Relaxed structures from a DFT study of these cases:
- Rh on Co's site in CoSi (P213)
- Rh on Si's site in CoSi (P213)

They can include metastable forms and reference structures, such as a clean host or a free molecule. Learned potentials proposed many of the starting structures, and made any amorphous part.

A periodic cell (Co107RhSi108), relaxed in r2SCAN:
216
Lattice="13.1487 0 0 0 13.1487 0 0 0 13.1487" pbc="T T T"
Rh 0.635 0.635 0.635
Co 5.032 0.636 0.638
Co 9.394 0.638 0.638
Co 0.638 5.032 0.636
Co 5.025 5.025 0.639
Co 9.402 5.023 0.638
Co 0.638 9.394 0.638
Co 5.024 9.402 0.638
Co 9.4 9.4 0.638
Si 1.537 2.934 0.686
Si 5.894 2.881 0.685
Si 10.268 2.883 0.683
Si 1.507 7.259 0.686
Si 5.891 7.26 0.685
Si 10.27 7.258 0.685
Si 1.527 11.578 0.712
Si 5.892 11.64 0.685
Si 10.267 11.639 0.684
Si 2.934 0.686 1.537
Si 7.259 0.686 1.507
Si 11.578 0.712 1.527
Si 2.883 5.078 1.511
Si 7.261 5.07 1.506
Si 11.64 5.072 1.507
Si 2.885 9.44 1.509
Si 7.259 9.45 1.506
Si 11.637 9.443 1.505
Co 3.756 2.841 1.557
Co 8.126 2.832 1.553
Co 12.501 2.857 1.568
Co 3.748 7.214 1.554
Co 8.127 7.213 1.554
Co 12.509 7.212 1.555
Co 3.753 11.589 1.559
Co 8.125 11.593 1.554
Co 12.49 11.569 1.56
Co 5.939 3.748 2.832
Co 10.314 3.747 2.834
Co 1.557 3.756 2.841
Co 1.553 8.126 2.832
Co 5.937 8.127 2.831
Co 10.316 8.126 2.831
Co 5.938 12.51 2.832
Co 10.312 12.506 2.837
Si 0.686 1.537 2.934
Si 5.078 1.511 2.883
Si 9.44 1.509 2.885
Si 0.685 5.894 2.881
Si 5.071 5.891 2.879
Si 9.45 5.89 2.878
Si 0.683 10.268 2.883
Si 5.072 10.269 2.88
Si 9.449 10.269 2.877
Co 1.568 12.501 2.857
Co 7.214 1.554 3.748
Si 3.702 3.702 3.702
Si 8.08 3.7 3.699
Si 12.458 3.708 3.706
Co 2.832 5.939 3.748
Co 7.213 5.937 3.746
Co 11.593 5.939 3.747
Si 3.699 8.08 3.7
Si 8.08 8.08 3.698
Si 12.462 8.081 3.699
Co 2.834 10.314 3.747
Co 7.213 10.317 3.746
Co 11.591 10.315 3.749
Si 3.706 12.458 3.708
Si 8.079 12.461 3.699
Si 12.464 12.462 3.695
Co 2.841 1.557 3.756
Co 11.589 1.559 3.753
Co 0.636 0.638 5.032
Co 5.025 0.639 5.025
Co 9.402 0.638 5.024
Co 0.639 5.025 5.025
Co 5.024 5.024 5.024
Co 9.403 5.023 5.023
Co 0.638 9.402 5.023
Co 5.023 9.403 5.023
Co 9.403 9.403 5.022
Si 1.511 2.883 5.078
Si 5.891 2.879 5.071
Si 10.269 2.88 5.072
Si 1.506 7.261 5.07
Si 5.89 7.26 5.069
Si 10.271 7.26 5.069
Si 1.507 11.64 5.072
Si 5.891 11.642 5.071
Si 10.271 11.641 5.07
Si 2.881 0.685 5.894
Si 7.26 0.685 5.891
Si 11.64 0.685 5.892
Co 3.748 2.832 5.939
Co 8.127 2.831 5.937
Co 12.51 2.832 5.938
Si 2.879 5.071 5.891
Si 7.26 5.069 5.89
Si 11.642 5.071 5.891
Co 3.746 7.213 5.937
Co 8.127 7.213 5.936
Co 12.51 7.213 5.936
Si 2.878 9.45 5.89
Si 7.26 9.45 5.889
Si 11.642 9.45 5.889
Co 3.747 11.593 5.939
Co 8.127 11.594 5.937
Co 12.51 11.595 5.936
Co 1.554 3.748 7.214
Co 5.937 3.746 7.213
Co 10.317 3.746 7.213
Co 1.554 8.127 7.213
Co 5.936 8.127 7.213
Co 10.318 8.127 7.212
Co 1.555 12.509 7.212
Co 5.936 12.51 7.213
Co 10.316 12.509 7.211
Si 0.686 1.507 7.259
Si 5.07 1.506 7.261
Si 9.45 1.506 7.259
Si 0.685 5.891 7.26
Si 5.069 5.89 7.26
Si 9.45 5.889 7.26
Si 0.685 10.27 7.258
Si 5.069 10.271 7.26
Si 9.449 10.27 7.258
Co 2.832 1.553 8.126
Co 7.213 1.554 8.127
Co 11.593 1.554 8.125
Si 3.7 3.699 8.08
Si 8.08 3.698 8.08
Si 12.461 3.699 8.079
Co 2.831 5.937 8.127
Co 7.213 5.936 8.127
Co 11.594 5.937 8.127
Si 3.698 8.08 8.08
Si 8.079 8.079 8.079
Si 12.462 8.079 8.078
Co 2.831 10.316 8.126
Co 7.212 10.318 8.127
Co 11.593 10.315 8.124
Si 3.699 12.462 8.081
Si 8.078 12.462 8.079
Si 12.46 12.462 8.076
Co 0.638 0.638 9.394
Co 5.023 0.638 9.402
Co 9.4 0.638 9.4
Si 1.509 2.885 9.44
Si 10.269 2.877 9.449
Co 0.638 5.024 9.402
Co 5.023 5.023 9.403
Co 9.403 5.022 9.403
Si 1.506 7.259 9.45
Si 10.27 7.258 9.449
Co 0.638 9.4 9.4
Co 5.022 9.403 9.403
Co 9.401 9.401 9.401
Si 1.505 11.637 9.443
Si 10.265 11.639 9.443
Si 5.89 2.878 9.45
Si 5.889 7.26 9.45
Si 5.889 11.642 9.45
Si 2.883 0.683 10.268
Si 7.258 0.685 10.27
Si 11.639 0.684 10.267
Co 3.747 2.834 10.314
Co 8.126 2.831 10.316
Co 12.506 2.837 10.312
Si 2.88 5.072 10.269
Si 7.26 5.069 10.271
Si 11.641 5.07 10.271
Co 3.746 7.213 10.317
Co 8.127 7.212 10.318
Co 12.509 7.211 10.316
Si 2.877 9.449 10.269
Si 7.258 9.449 10.27
Si 11.639 9.443 10.265
Co 3.749 11.591 10.315
Co 8.124 11.593 10.315
Co 12.504 11.584 10.301
Si 0.712 1.527 11.578
Si 5.072 1.507 11.64
Si 9.443 1.505 11.637
Co 5.939 3.747 11.593
Co 10.315 3.749 11.591
Co 1.559 3.753 11.589
Si 0.685 5.892 11.64
Si 5.071 5.891 11.642
Si 9.45 5.889 11.642
Co 1.554 8.125 11.593
Co 5.937 8.127 11.594
Co 10.315 8.124 11.593
Si 0.684 10.267 11.639
Si 5.07 10.271 11.641
Si 9.443 10.265 11.639
Co 1.56 12.49 11.569
Co 5.936 12.51 11.595
Co 10.301 12.504 11.584
Si 12.421 12.421 12.421
Co 2.857 1.568 12.501
Co 7.212 1.555 12.509
Co 11.569 1.56 12.49
Si 3.708 3.706 12.458
Si 8.081 3.699 12.462
Si 12.462 3.695 12.464
Co 2.832 5.938 12.51
Co 7.213 5.936 12.51
Co 11.595 5.936 12.51
Si 3.699 8.079 12.461
Si 8.079 8.078 12.462
Si 12.462 8.076 12.46
Co 2.837 10.312 12.506
Co 7.211 10.316 12.509
Co 11.584 10.301 12.504
Si 3.695 12.464 12.462
Si 8.076 12.46 12.462

A periodic cell (Co108RhSi107, net moment 2.9 μB), relaxed in r2SCAN:
216
Lattice="13.1487 0 0 0 13.1487 0 0 0 13.1487" pbc="T T T"
Co 0.616 0.616 0.616
Co 5.013 0.629 0.619
Co 9.389 0.638 0.633
Co 0.619 5.013 0.629
Co 5.023 5.01 0.639
Co 9.405 5.022 0.632
Co 0.633 9.389 0.638
Co 5.019 9.393 0.643
Co 9.401 9.407 0.639
Si 1.481 2.861 0.651
Si 5.885 2.862 0.668
Si 10.269 2.878 0.675
Si 1.507 7.237 0.692
Si 5.887 7.247 0.701
Si 10.273 7.263 0.683
Si 1.496 11.627 0.675
Si 5.885 11.646 0.693
Si 10.263 11.641 0.684
Co 3.703 2.768 1.395
Si 2.861 0.651 1.481
Si 7.237 0.692 1.507
Si 11.627 0.675 1.496
Co 12.481 2.813 1.521
Si 7.279 5.104 1.494
Si 11.636 5.067 1.5
Si 2.881 9.448 1.506
Si 7.256 9.454 1.512
Si 11.639 9.451 1.506
Co 3.742 11.581 1.547
Co 12.501 11.589 1.548
Co 8.14 2.808 1.556
Si 2.902 4.994 1.594
Co 3.754 7.188 1.58
Co 8.135 7.228 1.555
Co 12.503 7.216 1.552
Co 8.119 11.601 1.558
Co 1.395 3.703 2.768
Co 6.075 3.752 2.759
Co 10.317 3.75 2.827
Co 1.556 8.14 2.808
Co 5.935 8.129 2.829
Co 10.317 8.136 2.828
Co 1.521 12.481 2.813
Co 5.917 12.543 2.835
Co 10.307 12.511 2.828
Si 0.651 1.481 2.861
Si 9.448 1.506 2.881
Si 4.994 1.594 2.902
Si 5.026 5.796 2.937
Si 0.668 5.885 2.862
Si 9.453 5.895 2.879
Si 0.675 10.269 2.878
Si 5.072 10.277 2.879
Si 9.444 10.277 2.878
Co 2.768 1.395 3.703
Co 11.581 1.547 3.742
Rh 3.715 3.715 3.715
Si 8.109 3.703 3.714
Si 12.446 3.691 3.693
Co 11.59 5.944 3.744
Co 7.234 5.956 3.742
Si 3.714 8.109 3.703
Si 8.079 8.09 3.701
Si 12.458 8.083 3.698
Co 7.209 10.328 3.747
Co 11.586 10.319 3.746
Si 3.693 12.446 3.691
Si 8.063 12.476 3.698
Si 12.448 12.458 3.695
Co 7.188 1.58 3.754
Co 2.759 6.075 3.752
Co 2.827 10.317 3.75
Co 0.629 0.619 5.013
Co 5.01 0.639 5.023
Co 9.393 0.643 5.019
Si 1.594 2.902 4.994
Si 5.796 2.937 5.026
Co 0.639 5.023 5.01
Co 9.417 5.03 5.032
Co 0.632 9.405 5.022
Co 5.032 9.417 5.03
Co 9.405 9.412 5.022
Si 10.277 2.879 5.072
Si 1.494 7.279 5.104
Si 5.914 7.286 5.089
Si 10.278 7.27 5.07
Si 1.5 11.636 5.067
Si 10.266 11.649 5.068
Si 5.887 11.653 5.069
Co 5.153 5.153 5.153
Si 2.937 5.026 5.796
Si 2.862 0.668 5.885
Si 7.247 0.701 5.887
Si 11.646 0.693 5.885
Co 8.129 2.829 5.935
Co 12.543 2.835 5.917
Si 7.286 5.089 5.914
Si 11.653 5.069 5.887
Co 8.152 7.233 5.949
Co 12.507 7.217 5.942
Si 2.879 9.453 5.895
Si 7.266 9.463 5.895
Si 11.64 9.456 5.89
Co 3.744 11.59 5.944
Co 8.126 11.605 5.939
Co 12.506 11.594 5.937
Co 3.742 7.234 5.956
Co 3.752 2.759 6.075
Si 0.692 1.507 7.237
Co 5.956 3.742 7.234
Co 10.328 3.747 7.209
Co 1.58 3.754 7.188
Si 0.701 5.887 7.247
Co 1.555 8.135 7.228
Co 10.327 8.136 7.219
Co 5.949 8.152 7.233
Co 1.552 12.503 7.216
Co 5.942 12.507 7.217
Co 10.321 12.517 7.209
Si 5.104 1.494 7.279
Si 9.454 1.512 7.256
Si 5.089 5.914 7.286
Si 9.463 5.895 7.266
Si 0.683 10.273 7.263
Si 5.07 10.278 7.27
Si 9.453 10.278 7.262
Co 2.808 1.556 8.14
Co 7.228 1.555 8.135
Co 11.601 1.558 8.119
Si 3.703 3.714 8.109
Si 8.09 3.701 8.079
Si 12.476 3.698 8.063
Co 2.829 5.935 8.129
Co 11.605 5.939 8.126
Si 3.701 8.079 8.09
Si 8.089 8.089 8.089
Si 12.466 8.08 8.085
Co 2.828 10.317 8.136
Co 7.219 10.327 8.136
Co 11.595 10.321 8.13
Si 3.698 12.458 8.083
Si 8.085 12.466 8.08
Si 12.461 12.465 8.075
Co 7.233 5.949 8.152
Co 0.638 0.633 9.389
Co 5.022 0.632 9.405
Co 9.407 0.639 9.401
Si 1.506 2.881 9.448
Si 10.277 2.878 9.444
Co 0.643 5.019 9.393
Co 5.03 5.032 9.417
Co 9.412 5.022 9.405
Co 0.639 9.401 9.407
Co 5.022 9.405 9.412
Co 9.408 9.408 9.408
Si 5.895 2.879 9.453
Si 1.512 7.256 9.454
Si 5.895 7.266 9.463
Si 10.278 7.262 9.453
Si 1.506 11.639 9.451
Si 5.89 11.64 9.456
Si 10.272 11.645 9.45
Si 2.878 0.675 10.269
Si 7.263 0.683 10.273
Si 11.641 0.684 10.263
Co 3.75 2.827 10.317
Co 8.136 2.828 10.317
Co 12.511 2.828 10.307
Si 2.879 5.072 10.277
Si 7.27 5.07 10.278
Si 11.649 5.068 10.266
Co 3.747 7.209 10.328
Co 8.136 7.219 10.327
Co 12.517 7.209 10.321
Si 2.878 9.444 10.277
Si 7.262 9.453 10.278
Si 11.645 9.45 10.272
Co 3.746 11.586 10.319
Co 8.13 11.595 10.321
Co 12.511 11.594 10.314
Si 0.675 1.496 11.627
Si 5.067 1.5 11.636
Si 9.451 1.506 11.639
Co 1.547 3.742 11.581
Co 5.944 3.744 11.59
Co 10.319 3.746 11.586
Si 0.693 5.885 11.646
Si 9.456 5.89 11.64
Co 1.558 8.119 11.601
Co 5.939 8.126 11.605
Co 10.321 8.13 11.595
Si 0.684 10.263 11.641
Si 5.068 10.266 11.649
Si 9.45 10.272 11.645
Co 1.548 12.501 11.589
Co 5.937 12.506 11.594
Co 10.314 12.511 11.594
Si 5.069 5.887 11.653
Si 3.691 3.693 12.446
Si 12.458 3.695 12.448
Co 2.813 1.521 12.481
Co 11.589 1.548 12.501
Co 7.216 1.552 12.503
Si 8.083 3.698 12.458
Co 2.835 5.917 12.543
Co 7.217 5.942 12.507
Co 11.594 5.937 12.506
Si 3.698 8.063 12.476
Si 8.08 8.085 12.466
Si 12.465 8.075 12.461
Co 2.828 10.307 12.511
Co 7.209 10.321 12.517
Co 11.594 10.314 12.511
Si 3.695 12.448 12.458
Si 8.075 12.461 12.465
Si 12.453 12.453 12.453
